Relaxed point defects in NaZr2Cu3O6 (P63/mcm)

Each is one defect in a periodic cell, named by the atoms that it adds and removes. Nearby atoms may have rearranged, and its site needn't be the most stable one. Unless it was free, the lattice is the bulk crystal's, which may come from another functional.

O in place of one Na atom (Cu18Na5O37Zr12, charge -1), loosely relaxed in r2SCAN:
72
Lattice="8.6196 4.9765 0 0 9.953 0 0 0 11.5745" pbc="T T T"
Zr 0.04 3.288 0.003
Zr 2.884 8.306 0.023
Na 5.786 9.951 0.01
Zr 2.876 11.595 0.01
Zr 5.799 6.643 0.086
Zr 5.798 13.263 0.099
O 1.84 3.124 1.102
O 4.923 4.974 1.078
O 1.832 6.828 1.103
O 4.718 8.11 1.098
O 2.297 9.952 1.146
O 7.945 9.951 1.061
O 4.716 11.792 1.098
O 7.501 7.083 1.208
O 7.502 12.816 1.209
Cu 1.85 3.15 2.922
Cu 4.927 4.98 2.897
Cu 1.843 6.797 2.925
Cu 4.705 8.128 2.911
Cu 2.259 9.955 2.947
Cu 7.937 9.956 2.891
Cu 4.706 11.771 2.915
Cu 7.556 7.005 2.987
Cu 7.527 12.912 2.986
O 1.898 3.133 4.747
O 4.969 5.016 4.717
O 4.753 8.109 4.728
O 7.911 10.003 4.724
O 4.658 11.739 4.734
O 1.805 6.781 4.751
O 7.567 6.784 4.774
O 2.152 9.997 4.76
O 7.65 13.08 4.773
Zr 5.77 13.258 5.609
Zr 0.043 3.327 5.668
Zr 2.905 8.292 5.677
Na 2.901 4.979 5.832
Na 0.047 9.956 5.762
Na 5.773 9.952 5.798
Zr 0.018 6.634 5.944
Zr 5.762 6.652 5.887
Zr 2.896 11.614 5.946
O 6.589 4.933 6.718
O 1.042 1.853 6.85
O 1.125 8.15 6.845
O 6.861 8.152 6.84
O 6.772 11.802 6.842
O 4.03 3.158 6.86
O 0.778 4.931 6.868
O 3.934 6.846 6.869
O 3.663 9.911 6.864
Cu 6.289 4.944 8.472
Cu 1.148 1.904 8.66
Cu 3.996 3.074 8.69
Cu 0.752 4.973 8.687
Cu 3.99 6.88 8.695
Cu 1.139 8.052 8.66
Cu 6.83 8.083 8.659
Cu 3.652 9.944 8.684
Cu 6.817 11.838 8.661
O 5.94 4.969 10.226
O 1.175 1.949 10.46
O 4.002 3.057 10.516
O 0.749 4.977 10.5
O 4.004 6.897 10.517
O 1.179 8.006 10.462
O 6.858 8.031 10.473
O 3.639 9.952 10.499
O 6.85 11.879 10.474
O 7.158 4.977 11.117
Na 2.902 4.976 11.484
Zr 0.032 6.664 11.564

O in place of one Na atom (Cu18Na5O37Zr12, charge -3), loosely relaxed in r2SCAN:
72
Lattice="8.6196 4.9765 0 0 9.953 0 0 0 11.5745" pbc="T T T"
Zr 0.013 6.539 0.027
Zr 2.923 8.217 0.021
Zr 2.846 11.549 0.141
Zr 5.787 13.231 0.134
Na 5.734 9.931 0.5
O 7.463 6.945 1.039
O 1.684 3.019 1.093
O 5.145 4.997 1.113
O 1.829 6.746 1.123
O 4.674 7.93 1.083
O 7.995 9.847 1.068
O 2.268 9.829 1.196
O 4.661 11.791 1.243
O 7.563 12.882 1.201
Cu 7.47 6.986 2.845
Cu 1.689 3.1 2.903
Cu 5.098 5.034 2.929
Cu 1.838 6.782 2.935
Cu 4.693 7.937 2.895
Cu 8.002 9.851 2.881
Cu 2.22 9.898 2.986
Cu 4.7 11.843 3.045
Cu 7.538 12.983 2.991
O 1.81 3.158 4.739
O 7.601 6.893 4.68
O 4.646 8.145 4.726
O 7.883 9.91 4.718
O 5.019 4.906 4.768
O 1.869 6.839 4.759
O 2.157 9.913 4.799
O 7.513 13.13 4.801
O 4.759 11.844 4.86
Zr 5.772 6.643 5.633
Zr 2.884 1.68 5.736
Zr 0.001 6.637 5.658
Na 0.025 9.959 5.719
Na 2.892 4.973 5.769
Na 5.765 9.956 5.825
Zr 8.618 8.293 5.928
Zr 2.905 8.294 5.972
Zr 5.781 3.35 6.083
O 1.052 1.766 6.797
O 0.779 5.026 6.822
O 6.619 5.088 6.808
O 3.998 6.761 6.83
O 1.032 8.104 6.848
O 3.888 3.143 6.94
O 6.781 8.097 6.865
O 3.668 9.99 6.897
O 6.876 11.736 6.899
Cu 1.132 1.829 8.611
Cu 0.74 4.963 8.645
Cu 6.548 4.986 8.63
Cu 3.952 6.825 8.65
Cu 1.135 7.994 8.67
Cu 6.649 8.331 8.735
Cu 3.679 9.899 8.735
Cu 6.834 11.721 8.736
Cu 3.969 3.038 8.782
O 7.597 6.65 9.921
O 1.447 2.008 10.37
O 6.099 4.699 10.362
O 0.761 4.914 10.451
O 3.95 6.755 10.456
O 1.182 7.875 10.467
O 4.007 2.968 10.612
O 6.497 8.609 10.588
O 3.57 9.896 10.552
O 6.859 11.791 10.553
Zr 8.516 8.095 11.228
Zr 5.924 6.596 11.252
Na 2.901 4.892 11.559

O in place of one Na atom (Cu18Na5O37Zr12, charge -2, atomic moments summing to 0.9 μB), loosely relaxed in r2SCAN:
72
Lattice="8.6196 4.9765 0 0 9.953 0 0 0 11.5745" pbc="T T T"
Na 2.9 4.902 0.019
Zr 0.016 6.562 0.032
Zr 2.903 8.233 0.034
Zr 2.85 11.546 0.143
Zr 5.782 13.231 0.135
Na 5.731 9.942 0.504
O 7.487 6.911 0.988
O 1.68 3.043 1.076
O 5.128 5.015 1.098
O 1.829 6.754 1.121
O 4.683 7.923 1.078
O 8.004 9.84 1.054
O 2.267 9.841 1.199
O 4.657 11.803 1.238
O 7.554 12.891 1.199
Cu 7.488 6.957 2.813
Cu 1.691 3.104 2.892
Cu 5.095 5.034 2.919
Cu 1.842 6.787 2.934
Cu 4.683 7.93 2.894
Cu 8.017 9.853 2.87
Cu 2.222 9.901 2.989
Cu 4.693 11.849 3.038
Cu 7.534 12.988 2.99
O 1.818 3.133 4.731
O 7.576 6.89 4.66
O 4.656 8.124 4.726
O 7.894 9.929 4.705
O 5.029 4.921 4.76
O 1.863 6.834 4.758
O 2.167 9.93 4.802
O 4.745 11.836 4.848
O 7.52 13.108 4.803
Zr 0.014 6.632 5.694
Zr 5.775 6.636 5.663
Na 0.025 9.959 5.716
Na 2.896 4.97 5.767
Na 5.77 9.947 5.78
Zr 2.897 11.625 5.776
Zr -0.001 3.314 5.864
Zr 2.898 8.295 5.941
Zr 5.77 3.332 6.044
O 1.051 1.791 6.812
O 0.775 4.992 6.828
O 6.6 5.06 6.821
O 3.997 6.773 6.847
O 3.898 3.152 6.947
O 1.043 8.107 6.861
O 6.807 8.1 6.906
O 3.678 9.969 6.909
O 6.867 11.734 6.906
Cu 1.178 1.762 8.627
Cu 6.549 4.908 8.637
Cu 0.784 4.987 8.647
Cu 3.914 6.797 8.664
Cu 1.12 8.011 8.683
Cu 3.641 9.934 8.743
Cu 6.838 11.765 8.74
Cu 3.958 3.052 8.785
Cu 6.697 8.228 8.792
O 7.519 6.782 9.725
O 1.357 1.912 10.411
O 6.215 4.732 10.405
O 0.771 4.922 10.45
O 3.941 6.756 10.467
O 1.165 7.912 10.48
O 3.988 2.998 10.612
O 6.499 8.609 10.586
O 3.587 9.903 10.559
O 6.845 11.783 10.557
Zr 5.879 6.591 11.292
Zr 8.548 8.14 11.266

O in place of one Cu atom (Cu17Na6O37Zr12, charge +1), loosely relaxed in r2SCAN:
72
Lattice="8.6196 4.9765 0 0 9.953 0 0 0 11.5745" pbc="T T T"
Zr 2.712 1.603 0.047
Zr 5.61 3.31 0.017
Zr 5.604 6.654 0.008
Zr 2.716 8.358 0.041
O 1.93 9.954 0.95
O 7.773 9.956 1.044
O 1.672 3.152 1.063
O 4.898 4.983 1.103
O 1.674 6.813 1.07
O 7.423 6.867 1.079
O 4.548 8.13 1.111
O 4.547 11.79 1.121
O 7.431 13.055 1.077
Cu 1.72 3.221 2.879
Cu 5.026 4.987 2.917
Cu 1.723 6.728 2.885
Cu 7.472 6.87 2.888
Cu 4.577 8.24 2.93
Cu 7.919 9.96 2.862
Cu 4.59 11.655 2.944
Cu 7.464 13.033 2.886
O 3.623 9.954 3.273
O 2.719 9.949 4.447
O 1.893 3.089 4.693
O 5.121 4.966 4.737
O 1.886 6.846 4.702
O 7.612 6.814 4.703
O 4.762 8.016 4.742
O 7.948 9.946 4.687
O 7.608 13.079 4.702
O 4.769 11.874 4.763
Na 2.956 4.968 5.701
Na 0.047 9.946 5.718
Na 5.801 9.943 5.743
Zr 0.086 3.315 5.755
Zr 0.066 6.629 5.762
Zr 5.846 6.615 5.829
Zr 5.856 13.28 5.842
Zr 2.992 8.224 5.853
Zr 2.981 11.669 5.86
O 1.11 1.77 6.8
O 0.836 4.974 6.817
O 6.906 8.123 6.844
O 1.116 8.172 6.795
O 3.999 3.169 6.889
O 6.608 4.979 6.9
O 4 6.778 6.885
O 3.615 9.948 6.874
O 6.9 11.769 6.862
Cu 1.047 1.814 8.632
Cu 0.72 4.978 8.641
Cu 1.049 8.136 8.63
Cu 3.91 3.124 8.712
Cu 6.491 4.984 8.721
Cu 3.904 6.834 8.706
Cu 6.79 8.105 8.664
Cu 3.583 9.935 8.696
Cu 6.789 11.791 8.679
O 0.964 1.883 10.45
O 3.836 3.115 10.523
O 0.616 4.985 10.457
O 6.362 4.983 10.533
O 3.831 6.845 10.516
O 0.964 8.08 10.451
O 6.692 8.093 10.48
O 3.569 9.96 10.504
O 6.688 11.822 10.492
Zr 8.51 8.298 11.531
Na 5.645 9.956 11.531
Zr 8.51 11.618 11.541
Na 2.758 4.983 11.555
Na 8.485 4.987 11.569

O in place of one Cu atom (Cu17Na6O37Zr12, charge -1), loosely relaxed in r2SCAN:
72
Lattice="8.6196 4.9765 0 0 9.953 0 0 0 11.5745" pbc="T T T"
Zr 5.716 3.312 0.034
Na 8.61 4.984 0.043
Zr 8.617 8.295 0.032
Zr 2.848 8.353 0.032
O 1.831 3.179 1.019
O 1.806 6.789 1.024
O 4.68 8.131 1.043
O 2.12 9.969 0.954
O 4.656 11.775 1.044
O 4.964 4.994 1.063
O 7.525 6.839 1.078
O 7.85 9.969 1.054
O 7.544 13.072 1.081
Cu 1.783 3.287 2.832
Cu 1.781 6.664 2.84
Cu 4.994 4.987 2.895
Cu 7.476 6.839 2.907
Cu 4.832 8.031 2.851
Cu 7.895 9.956 2.877
Cu 4.831 11.865 2.852
Cu 7.474 13.061 2.908
O 2.919 9.959 4.129
O 1.817 3.15 4.645
O 5.011 4.972 4.729
O 1.801 6.78 4.657
O 7.538 6.793 4.737
O 4.772 8.048 4.669
O 7.878 9.946 4.698
O 4.764 11.832 4.672
O 7.551 13.091 4.736
O 1.621 9.941 4.816
Zr 2.884 8.319 5.589
Zr 2.872 11.571 5.62
Zr 0.021 3.294 5.738
Na 2.875 4.967 5.806
Zr 0.002 6.638 5.782
Zr 5.734 6.636 5.827
Na 5.754 9.943 5.753
Zr 5.746 13.259 5.795
Na 8.558 4.971 6.153
O 1.106 1.901 6.838
O 3.907 3.051 6.801
O 0.741 4.964 6.832
O 3.89 6.886 6.804
O 1.118 8.046 6.834
O 3.58 9.943 6.755
O 6.435 4.968 6.92
O 6.834 8.117 6.854
O 6.817 11.778 6.862
Cu 3.908 3.061 8.632
Cu 3.904 6.899 8.632
Cu 3.604 9.937 8.592
Cu 1.12 1.932 8.657
Cu 0.71 4.963 8.656
Cu 6.439 4.973 8.732
Cu 1.128 8.034 8.656
Cu 6.812 8.119 8.674
Cu 6.803 11.788 8.679
O 3.648 9.951 10.42
O 1.036 1.876 10.477
O 3.97 3.124 10.455
O 0.699 4.977 10.48
O 6.496 4.974 10.543
O 3.945 6.852 10.454
O 1.057 8.107 10.477
O 6.816 8.114 10.494
O 6.79 11.815 10.497
Na 2.866 4.984 11.46
Zr 5.712 6.655 11.536
Na 5.74 9.959 11.52
Zr 2.841 11.569 11.539
Zr 8.606 11.629 11.538

O in place of one Cu atom (Cu17Na6O37Zr12, charge -3), loosely relaxed in r2SCAN:
72
Lattice="8.6196 4.9765 0 0 9.953 0 0 0 11.5745" pbc="T T T"
Zr 0.038 3.335 0.002
Zr 5.699 3.358 0.03
Na 2.895 5.039 0.009
Na 5.761 9.969 0.072
Zr 2.896 8.548 0.358
Zr 2.932 11.55 0.357
O 1.641 10.037 0.87
O 5.083 5.104 1.014
O 7.517 6.893 0.999
O 7.569 13.123 1.048
O 1.781 3.241 1.14
O 1.799 6.861 1.146
O 7.908 10.008 1.083
O 4.734 7.796 1.167
O 4.61 12.402 1.362
O 3.951 10.058 1.508
Cu 5.018 5.103 2.843
Cu 7.464 6.848 2.83
Cu 1.739 3.295 2.945
Cu 1.766 6.705 2.95
Cu 7.901 9.968 2.9
Cu 7.607 13.046 2.865
Cu 4.798 8.044 2.959
Cu 4.458 10.972 3.021
O 4.943 4.899 4.672
O 7.569 6.793 4.675
O 7.847 9.885 4.732
O 4.709 11.717 4.701
O 7.535 13.036 4.695
O 1.801 3.133 4.754
O 1.841 6.738 4.774
O 4.649 8.14 4.775
O 2.089 9.86 4.823
Zr 5.711 6.584 5.648
Zr 2.863 11.506 5.665
Zr 8.609 11.567 5.718
Zr 8.611 8.23 5.85
Zr 5.696 13.197 5.792
Na 8.604 14.877 5.771
Na 2.868 4.922 5.895
Zr 2.844 8.3 5.877
Na 5.746 9.907 5.865
O 6.478 4.943 6.765
O 6.78 8.024 6.827
O 1.08 1.796 6.856
O 3.931 3.051 6.861
O 0.704 4.941 6.864
O 3.98 6.758 6.863
O 1.02 8.026 6.884
O 3.645 9.943 6.912
O 6.817 11.766 6.86
Cu 6.419 4.928 8.58
Cu 6.803 8.148 8.643
Cu 1.185 1.934 8.685
Cu 3.921 2.988 8.701
Cu 0.72 4.967 8.688
Cu 3.885 6.918 8.685
Cu 1.155 8.035 8.709
Cu 3.572 9.975 8.746
Cu 6.784 11.792 8.698
O 6.425 4.995 10.38
O 1.132 1.998 10.491
O 3.944 3.033 10.518
O 0.762 5.033 10.501
O 3.869 6.979 10.494
O 1.121 8.101 10.515
O 6.828 8.239 10.452
O 6.798 11.791 10.523
O 3.604 10.006 10.554
Na 8.547 5.039 11.193
Zr 5.702 6.699 11.382
Zr 0.041 6.719 11.555

O in place of one Cu atom (Cu17Na6O37Zr12, charge -2, atomic moments summing to 0.9 μB), loosely relaxed in r2SCAN:
72
Lattice="8.6196 4.9765 0 0 9.953 0 0 0 11.5745" pbc="T T T"
Zr 0.019 3.303 0.012
Zr 5.712 3.359 0.048
Na 5.744 9.932 0.043
Zr 2.864 8.479 0.315
Zr 2.894 11.517 0.36
O 1.663 9.968 0.886
O 5.055 5.089 1.005
O 7.495 6.85 0.983
O 1.784 6.812 1.131
O 4.711 7.81 1.119
O 7.889 9.977 1.082
O 7.554 13.087 1.055
O 1.762 3.196 1.156
O 4.591 12.413 1.477
O 3.977 10.109 1.584
Cu 5.001 5.129 2.84
Cu 7.458 6.838 2.813
Cu 1.773 6.694 2.939
Cu 4.792 7.968 2.922
Cu 7.905 9.962 2.898
Cu 4.521 11.2 2.913
Cu 7.613 13.047 2.871
Cu 1.726 3.295 2.962
O 4.956 4.928 4.672
O 7.567 6.814 4.654
O 4.684 8.173 4.731
O 7.843 9.933 4.729
O 4.68 11.742 4.689
O 7.54 13.045 4.697
O 1.829 3.147 4.773
O 1.831 6.766 4.762
O 2.163 9.946 4.785
Zr 5.722 6.616 5.668
Na 0.001 9.934 5.713
Zr 2.855 8.336 5.796
Zr 8.606 8.263 5.789
Zr 2.853 11.54 5.792
Zr 8.619 11.597 5.769
Zr 5.716 13.235 5.774
Na 2.876 4.95 5.898
Na 5.749 9.933 5.905
O 6.491 4.964 6.765
O 3.981 6.812 6.836
O 6.797 8.047 6.82
O 1.049 1.826 6.872
O 3.977 3.067 6.902
O 0.705 4.953 6.861
O 1.05 8.087 6.863
O 3.644 9.936 6.936
O 6.814 11.8 6.871
Cu 6.431 4.922 8.582
Cu 6.805 8.136 8.635
Cu 1.171 1.921 8.706
Cu 3.948 2.948 8.748
Cu 0.71 4.959 8.684
Cu 3.882 6.918 8.662
Cu 1.159 8.043 8.693
Cu 6.768 11.795 8.708
Cu 3.588 9.964 8.769
O 6.424 4.939 10.39
O 6.822 8.201 10.444
O 1.14 1.954 10.518
O 0.743 4.992 10.498
O 3.849 6.935 10.471
O 1.124 8.059 10.507
O 6.774 11.783 10.535
O 3.955 2.972 10.579
O 3.602 9.974 10.583
Na 8.55 5.008 11.209
Zr 5.687 6.672 11.355
Zr 0.026 6.671 11.544
Na 2.876 4.998 11.568

O in place of one Zr atom (Cu18Na6O37Zr11, charge -2), loosely relaxed in r2SCAN:
72
Lattice="8.6196 4.9765 0 0 9.953 0 0 0 11.5745" pbc="T T T"
Na 2.658 4.837 0.016
Zr 8.614 11.479 0.046
Zr 5.764 13.151 0.037
Na 5.807 9.843 0.147
O 7.419 6.856 0.975
O 7.555 13.235 1.049
O 4.907 4.906 1.097
O 1.822 6.823 1.104
O 4.604 7.989 1.097
O 2.113 9.926 1.101
O 4.746 11.73 1.081
O 1.994 3.009 1.183
O 7.705 10.276 1.276
Cu 7.573 7.251 2.79
Cu 1.861 3.109 2.941
Cu 4.941 4.905 2.911
Cu 1.826 6.867 2.918
Cu 4.647 8.096 2.912
Cu 2.211 9.945 2.906
Cu 4.711 11.774 2.899
Cu 7.547 13.101 2.865
Cu 7.746 10.033 3.015
O 7.503 6.914 4.617
O 5.006 5.029 4.725
O 1.789 6.828 4.747
O 4.74 8.151 4.745
O 2.178 10.008 4.729
O 4.667 11.769 4.735
O 7.601 13.058 4.701
O 1.879 3.167 4.763
O 7.802 10.016 4.83
Na 0.007 0.015 5.661
Zr 0.024 3.344 5.66
Zr 2.887 8.319 5.7
Zr 5.763 13.277 5.651
Na 2.901 4.999 5.793
Zr 2.893 1.675 5.93
Zr 0.02 6.66 5.938
Zr 5.79 6.663 5.868
Na 5.756 9.962 5.917
O 0.992 1.81 6.756
O 0.806 4.951 6.822
O 6.54 4.967 6.813
O 3.946 6.844 6.832
O 3.995 3.171 6.857
O 6.915 8.06 6.929
O 1.1 8.182 6.861
O 3.62 9.932 6.901
O 6.794 11.868 6.868
Cu 1.099 1.629 8.555
Cu 0.786 5.094 8.635
Cu 3.834 6.798 8.647
Cu 3.988 3.135 8.685
Cu 6.479 4.95 8.651
Cu 1.051 8.158 8.698
Cu 3.638 9.911 8.743
Cu 6.842 11.863 8.69
Cu 7.1 7.929 8.762
O 1.334 1.435 10.281
O 0.784 5.21 10.395
O 3.958 3.13 10.496
O 6.388 4.952 10.472
O 3.816 6.748 10.462
O 1.028 8.183 10.518
O 6.793 11.772 10.497
O 6.764 7.99 10.58
O 3.778 9.85 10.558
Zr 2.782 1.693 11.548
Na 8.57 5.076 11.468
O 7.937 7.792 11.517
Zr 2.772 8.349 11.545
Zr 5.474 6.473 11.552

O in place of one Zr atom (Cu18Na6O37Zr11, charge -4), loosely relaxed in r2SCAN:
72
Lattice="8.6196 4.9765 0 0 9.953 0 0 0 11.5745" pbc="T T T"
Zr 5.784 6.693 0.001
Na 5.833 9.903 0.007
Zr 8.602 11.536 0.02
Zr 2.785 1.738 0.052
Zr 5.716 3.327 0.075
Na 8.574 5.093 0.153
O 4.886 4.934 1.06
O 1.774 6.917 1.134
O 4.598 8.084 1.124
O 2.158 9.968 1.124
O 4.775 11.718 1.057
O 7.518 13.209 1.084
O 7.281 6.59 1.239
O 7.738 10.24 1.205
O 2.395 3.2 1.321
Cu 4.92 4.963 2.881
Cu 1.791 6.912 2.939
Cu 4.597 8.081 2.93
Cu 2.2 9.944 2.926
Cu 4.712 11.816 2.872
Cu 7.515 13.122 2.893
Cu 2.138 3.249 3.039
Cu 7.42 6.699 2.98
Cu 7.763 10.132 2.959
O 4.97 5.072 4.727
O 4.633 11.78 4.715
O 7.607 13.094 4.729
O 1.882 3.212 4.827
O 1.755 6.823 4.773
O 7.505 6.796 4.785
O 4.709 8.108 4.764
O 2.135 10.032 4.752
O 7.819 10.06 4.776
Zr 5.733 3.353 5.583
Zr 8.597 8.343 5.603
Na 8.606 4.997 5.73
Zr 2.859 8.326 5.684
Na 2.871 5.02 5.836
Na 5.726 9.989 5.783
Zr 2.88 1.687 5.947
Zr 5.741 6.665 5.976
Zr 8.608 11.649 5.985
O 0.969 1.855 6.746
O 3.994 3.193 6.832
O 0.75 4.944 6.822
O 6.492 4.935 6.832
O 6.834 8.212 6.809
O 6.733 11.861 6.836
O 3.867 6.858 6.871
O 1.076 8.207 6.87
O 3.645 9.931 6.871
Cu 1.167 1.479 8.48
Cu 0.798 5.198 8.62
Cu 6.577 8.134 8.606
Cu 3.99 3.089 8.656
Cu 6.432 4.954 8.667
Cu 3.882 6.84 8.713
Cu 1.028 8.19 8.716
Cu 3.672 9.932 8.719
Cu 6.81 11.892 8.671
O 1.276 1.066 10.2
O 0.87 5.327 10.368
O 6.418 8.084 10.352
O 3.946 3.073 10.453
O 6.415 4.966 10.47
O 3.798 6.769 10.524
O 1.028 8.231 10.532
O 3.74 9.92 10.535
O 6.806 11.868 10.474
O 0.913 2.311 10.97
Zr 2.849 8.323 11.501
Na 2.759 4.944 11.558

O in place of one Zr atom (Cu18Na6O37Zr11, charge -6), loosely relaxed in r2SCAN:
72
Lattice="8.6196 4.9765 0 0 9.953 0 0 0 11.5745" pbc="T T T"
Zr 2.854 1.712 0.041
Na 2.747 4.899 0.022
Zr 0.01 6.577 0.039
Zr 5.769 3.338 0.123
O 7.736 7.186 0.362
O 4.872 4.951 1.052
O 1.835 6.878 1.123
O 4.7 8.073 1.102
O 2.185 9.928 1.12
O 4.853 11.696 1.051
O 7.614 13.275 1.055
O 2.328 3.065 1.312
O 7.7 10.44 1.297
O 7.254 6.232 1.448
Cu 1.287 3.145 2.841
Cu 7.981 9.462 2.841
Cu 4.959 4.946 2.863
Cu 1.836 6.907 2.929
Cu 4.71 8.066 2.912
Cu 2.147 9.934 2.928
Cu 4.793 11.792 2.86
Cu 7.556 13.201 2.871
Cu 7.766 7.118 3.022
O 4.97 5.034 4.698
O 4.681 8.077 4.743
O 4.664 11.769 4.687
O 7.615 13.119 4.707
O 2.005 3.186 4.793
O 1.788 6.845 4.754
O 2.144 9.982 4.758
O 7.768 10.143 4.781
O 7.518 6.572 4.883
Zr 8.615 8.31 5.379
Zr 5.749 3.331 5.589
Na 5.719 10.004 5.74
Na 2.902 4.997 5.801
Zr 2.875 8.31 5.788
Zr 2.841 1.713 5.892
Zr 5.791 6.658 5.912
Na 0 9.917 5.894
Zr 8.614 11.57 5.902
O 0.988 1.836 6.75
O 6.815 8.263 6.676
O 0.824 4.932 6.767
O 6.772 11.886 6.847
O 4.027 3.141 6.85
O 6.424 4.898 6.859
O 3.876 6.812 6.885
O 1.093 8.162 6.898
O 3.665 9.929 6.884
Cu 6.473 8.198 8.45
Cu 1.22 1.729 8.55
Cu 0.831 5.124 8.591
Cu 4.046 3.092 8.681
Cu 6.383 4.891 8.676
Cu 3.841 6.803 8.723
Cu 1.111 8.165 8.729
Cu 3.718 9.897 8.726
Cu 6.818 11.928 8.676
O 6.155 8.141 10.167
O 1.402 1.611 10.299
O 0.825 5.283 10.361
O 4.029 3.115 10.49
O 6.445 4.952 10.474
O 3.802 6.704 10.542
O 1.09 8.261 10.537
O 3.761 9.895 10.547
O 6.84 11.897 10.482
Na 0.04 0.156 11.479
Zr 5.81 6.691 11.501
Zr 2.902 8.304 11.511
Na 5.908 9.894 11.57

O in place of one Zr atom (Cu18Na6O37Zr11, charge -1, atomic moments summing to 1 μB), loosely relaxed in r2SCAN:
72
Lattice="8.6196 4.9765 0 0 9.953 0 0 0 11.5745" pbc="T T T"
Na 2.661 4.841 0.014
Zr 8.611 11.492 0.048
Zr 5.748 13.153 0.02
Na 5.798 9.856 0.125
O 7.442 6.85 0.967
O 7.546 13.227 1.04
O 4.915 4.904 1.101
O 1.817 6.82 1.106
O 4.613 8.002 1.099
O 2.107 9.926 1.098
O 4.733 11.73 1.072
O 2.01 3.022 1.19
O 7.691 10.285 1.277
Cu 7.552 7.209 2.785
Cu 7.518 13.075 2.85
Cu 1.905 3.117 2.943
Cu 4.947 4.899 2.913
Cu 1.839 6.863 2.917
Cu 4.651 8.098 2.915
Cu 2.198 9.929 2.901
Cu 4.716 11.785 2.887
Cu 7.729 10.083 3.014
O 7.51 6.932 4.615
O 5.014 5.025 4.727
O 1.801 6.832 4.744
O 4.739 8.151 4.747
O 2.181 9.992 4.721
O 4.679 11.776 4.721
O 7.589 13.06 4.685
O 1.867 3.169 4.764
O 7.811 10.001 4.825
Na 0.012 0.015 5.654
Zr 0.026 3.342 5.704
Zr 2.893 8.317 5.723
Zr 5.765 13.277 5.679
Na 2.902 4.999 5.797
Zr 5.792 6.662 5.848
Zr 0.019 6.664 5.893
Na 5.76 9.964 5.917
Zr 2.899 11.622 5.883
O 1.015 1.803 6.764
O 0.797 4.968 6.832
O 6.543 4.968 6.814
O 3.958 6.846 6.84
O 3.991 3.158 6.853
O 6.921 8.043 6.947
O 1.097 8.166 6.865
O 3.616 9.941 6.903
O 6.807 11.865 6.867
Cu 1.107 1.611 8.563
Cu 6.479 4.952 8.649
Cu 0.781 5.122 8.646
Cu 3.982 3.131 8.679
Cu 3.845 6.81 8.656
Cu 1.075 8.14 8.7
Cu 3.611 9.911 8.741
Cu 6.831 11.858 8.687
Cu 7.114 7.904 8.776
O 1.294 1.456 10.293
O 0.775 5.201 10.4
O 3.944 3.124 10.487
O 6.378 4.949 10.465
O 3.829 6.758 10.469
O 1.034 8.172 10.516
O 6.793 11.775 10.491
O 6.779 7.991 10.593
O 3.753 9.859 10.551
Zr 2.771 1.692 11.548
Na 8.571 5.055 11.468
O 7.924 7.851 11.548
Zr 5.484 6.473 11.564
Zr 2.779 8.34 11.563

O in place of one Zr atom (Cu18Na6O37Zr11, charge -3, atomic moments summing to 1 μB), loosely relaxed in r2SCAN:
72
Lattice="8.6196 4.9765 0 0 9.953 0 0 0 11.5745" pbc="T T T"
Zr 2.821 1.692 0.004
Zr 5.726 3.347 0.046
Zr 5.791 6.699 0.003
Na 5.831 9.902 0.009
Zr 8.593 11.537 0.022
Na 8.574 5.09 0.179
O 4.872 4.932 1.054
O 1.77 6.907 1.133
O 4.6 8.09 1.121
O 2.169 9.974 1.123
O 4.746 11.737 1.054
O 7.505 13.205 1.087
O 7.28 6.584 1.249
O 7.722 10.253 1.214
O 2.391 3.196 1.318
Cu 4.932 4.979 2.869
Cu 1.793 6.917 2.937
Cu 4.599 8.081 2.925
Cu 2.205 9.926 2.925
Cu 4.686 11.822 2.862
Cu 7.503 13.113 2.891
Cu 2.196 3.227 3.024
Cu 7.404 6.693 2.988
Cu 7.756 10.139 2.964
O 4.973 5.063 4.716
O 2.141 10.024 4.749
O 4.632 11.791 4.701
O 7.596 13.09 4.724
O 1.868 3.203 4.797
O 1.758 6.824 4.767
O 7.515 6.807 4.789
O 4.705 8.111 4.757
O 7.831 10.044 4.775
Zr 5.732 3.354 5.606
Zr 8.596 8.343 5.648
Na 8.61 4.997 5.727
Zr 2.862 8.315 5.695
Na 2.869 5.016 5.835
Na 5.727 9.988 5.779
Zr 2.884 1.68 5.936
Zr 5.736 6.666 5.954
Zr 8.61 11.647 5.964
O 0.985 1.854 6.762
O 3.983 3.189 6.829
O 6.491 4.942 6.828
O 0.753 4.955 6.836
O 6.826 8.206 6.818
O 6.739 11.857 6.835
O 3.875 6.854 6.874
O 1.073 8.198 6.878
O 3.641 9.935 6.869
Cu 1.163 1.494 8.505
Cu 3.984 3.096 8.649
Cu 0.805 5.202 8.634
Cu 6.579 8.134 8.616
Cu 6.437 4.956 8.662
Cu 3.887 6.847 8.713
Cu 1.026 8.19 8.724
Cu 3.667 9.923 8.713
Cu 6.805 11.889 8.669
O 1.248 1.097 10.234
O 3.945 3.07 10.446
O 0.867 5.315 10.381
O 6.432 8.09 10.362
O 6.42 4.973 10.465
O 3.804 6.778 10.522
O 1.022 8.234 10.536
O 3.727 9.917 10.529
O 6.799 11.865 10.474
O 0.938 2.347 10.997
Na 2.771 4.946 11.528
Zr 2.844 8.306 11.517
